Relaxed surfaces of MnNi2 (P4/mmm)

Miller indices refer to the conventional cell with roughly a = 3.6 Å, c = 10.5 Å. A slab's termination, or an adsorbate's site, needn't be the most stable one. Unless it was free, the lattice is the bulk crystal's, which may come from another functional.

A (113) slab (20 Mn and 40 Ni atoms, net moment 59.5 μB), relaxed in r2SCAN:
60
Lattice="5.0666 0 0 2.5333 13.0823 0 0 0 22.5611" pbc="T T F"
Mn 2.533 11.613 7.011
Mn 5.067 2.908 7.123
Mn 2.533 7.238 7.131
Mn 5.067 11.649 7.076
Ni 1.267 0.752 7.235
Ni 3.8 0.752 7.235
Ni 5.067 7.247 7.248
Ni 3.808 9.402 7.183
Ni 6.325 9.402 7.183
Ni 2.533 2.915 7.262
Ni 1.28 5.061 7.261
Ni 3.787 5.061 7.261
Mn 2.533 1.419 9.25
Ni 5.067 1.435 9.222
Ni 1.255 3.59 9.243
Ni 3.811 3.59 9.243
Ni 2.533 5.777 9.244
Ni 3.791 7.931 9.216
Ni 6.342 7.931 9.216
Mn 2.533 10.149 9.172
Mn 5.067 10.145 9.189
Ni 3.794 12.334 9.201
Ni 6.339 12.334 9.201
Mn 5.067 5.769 9.254
Ni 1.267 2.126 11.281
Ni 3.8 2.126 11.281
Mn 2.533 4.297 11.294
Ni 5.067 4.304 11.296
Ni 1.269 6.468 11.292
Ni 3.798 6.468 11.292
Mn 2.533 8.667 11.281
Mn 5.067 8.667 11.281
Ni 3.798 10.866 11.269
Ni 6.335 10.866 11.269
Mn 2.533 13.037 11.267
Ni 5.067 13.03 11.265
Ni 1.278 0.662 13.318
Ni 3.789 0.662 13.318
Ni 2.533 2.817 13.34
Mn 5.067 2.833 13.311
Ni 3.791 9.403 13.345
Ni 6.342 9.403 13.345
Ni 2.533 11.557 13.317
Mn 5.067 11.565 13.307
Ni 1.273 5 13.36
Ni 3.794 5 13.36
Mn 2.533 7.185 13.389
Mn 5.067 7.189 13.372
Ni 5.067 1.337 15.299
Ni 1.267 3.5 15.326
Ni 3.8 3.5 15.326
Ni 5.067 10.088 15.313
Ni 3.787 12.273 15.3
Ni 6.347 12.273 15.3
Mn 2.533 1.344 15.438
Ni 3.808 7.932 15.378
Ni 6.325 7.932 15.378
Mn 2.533 10.097 15.43
Mn 5.067 5.686 15.485
Mn 2.533 5.721 15.55

A (001) slab (4 Mn and 8 Ni atoms, net moment 11.3 μB), relaxed in r2SCAN with the first 4 atoms held:
12
Lattice="3.5827 0 0 0 3.5827 0 0 0 23.1709" pbc="T T F"
Mn 0 0 10.662
Ni 1.791 1.791 10.667
Ni 1.791 0 12.424
Ni 0 1.791 12.424
Mn 0 0 7.094
Ni 1.791 1.791 7.279
Ni 1.791 0 8.903
Ni 0 1.791 8.903
Mn 0 0 14.229
Mn 1.791 1.791 14.282
Ni 1.791 0 15.955
Ni 0 1.791 15.955

A (100) slab (12 Mn and 24 Ni atoms, net moment 35.9 μB), relaxed in r2SCAN with the first 12 atoms held:
36
Lattice="3.5827 0 0 0 10.6483 0 0 0 23.2367" pbc="T T F"
Mn 0 0 10.723
Ni 1.791 1.803 10.723
Mn 0 3.566 10.723
Ni 1.791 5.324 10.723
Mn 0 7.083 10.723
Ni 1.791 8.845 10.723
Mn 1.791 0 12.514
Ni 0 1.803 12.514
Ni 1.791 3.561 12.514
Ni 0 5.324 12.514
Ni 1.791 7.088 12.514
Ni 0 8.845 12.514
Mn 0 0 6.969
Mn 0 3.557 7.116
Mn 0 7.092 7.116
Ni 1.791 1.794 7.269
Ni 1.791 5.324 7.305
Ni 1.791 8.855 7.269
Mn 1.791 0 8.91
Ni 0 1.795 8.921
Ni 1.791 3.56 8.941
Ni 0 5.324 8.941
Ni 1.791 7.089 8.941
Ni 0 8.853 8.921
Ni 1.791 1.797 14.335
Mn 0 3.569 14.27
Ni 1.791 5.324 14.309
Mn 0 7.08 14.27
Ni 1.791 8.851 14.335
Mn 0 0 14.39
Ni 0 1.868 16.018
Ni 1.791 3.57 16.005
Ni 0 5.324 16.015
Ni 1.791 7.078 16.005
Ni 0 8.78 16.018
Mn 1.791 0 16.324

A (112) slab (20 Mn and 40 Ni atoms, net moment 59 μB), relaxed in r2SCAN with the first 24 atoms held:
60
Lattice="5.0666 0 0 0 11.7922 0 0 0 25.3313" pbc="T T F"
Ni 1.267 9.611 10.591
Ni 3.8 9.611 10.591
Mn 0 7.438 10.96
Mn 2.533 7.438 10.96
Ni 1.267 5.266 11.329
Ni 3.8 5.266 11.329
Ni 0 3.135 11.717
Mn 2.533 3.13 11.715
Ni 1.267 0.998 12.103
Ni 3.8 0.998 12.103
Mn 0 10.658 12.492
Ni 2.533 10.654 12.489
Ni 1.267 8.522 12.878
Ni 3.8 8.522 12.878
Mn 0 6.35 13.247
Mn 2.533 6.35 13.247
Ni 1.267 4.177 13.616
Ni 3.8 4.177 13.616
Mn 0 2.042 14.003
Ni 2.533 2.046 14.005
Ni 1.267 11.702 14.391
Ni 3.8 11.702 14.391
Ni 0 9.565 14.777
Mn 2.533 9.57 14.779
Mn 2.533 5.353 7.18
Ni 0 5.267 7.315
Ni 1.289 3.188 7.621
Ni 3.777 3.188 7.621
Mn 0 1.046 7.861
Ni 2.533 1.064 7.997
Ni 1.267 10.733 8.373
Ni 3.799 10.733 8.373
Mn 0 8.513 8.532
Mn 2.533 8.553 8.602
Ni 1.271 6.388 9.043
Ni 3.796 6.388 9.043
Ni 2.533 4.24 9.449
Mn 0 4.223 9.474
Ni 1.257 2.075 9.829
Ni 3.81 2.075 9.829
Mn 2.533 11.743 10.234
Ni 0 11.752 10.204
Ni 1.258 7.435 15.159
Ni 3.809 7.435 15.159
Mn 2.533 5.255 15.547
Mn 0 5.242 15.56
Ni 1.265 3.082 15.905
Ni 3.802 3.082 15.905
Ni 0 0.918 16.291
Mn 2.533 0.938 16.263
Ni 1.254 10.612 16.632
Ni 3.812 10.612 16.632
Ni 2.533 8.45 16.985
Mn 0 8.478 17.094
Ni 1.276 6.327 17.398
Ni 3.791 6.327 17.398
Mn 2.533 4.126 17.884
Mn 0 4.193 17.95
Ni 1.26 1.998 18.052
Ni 3.807 1.998 18.052
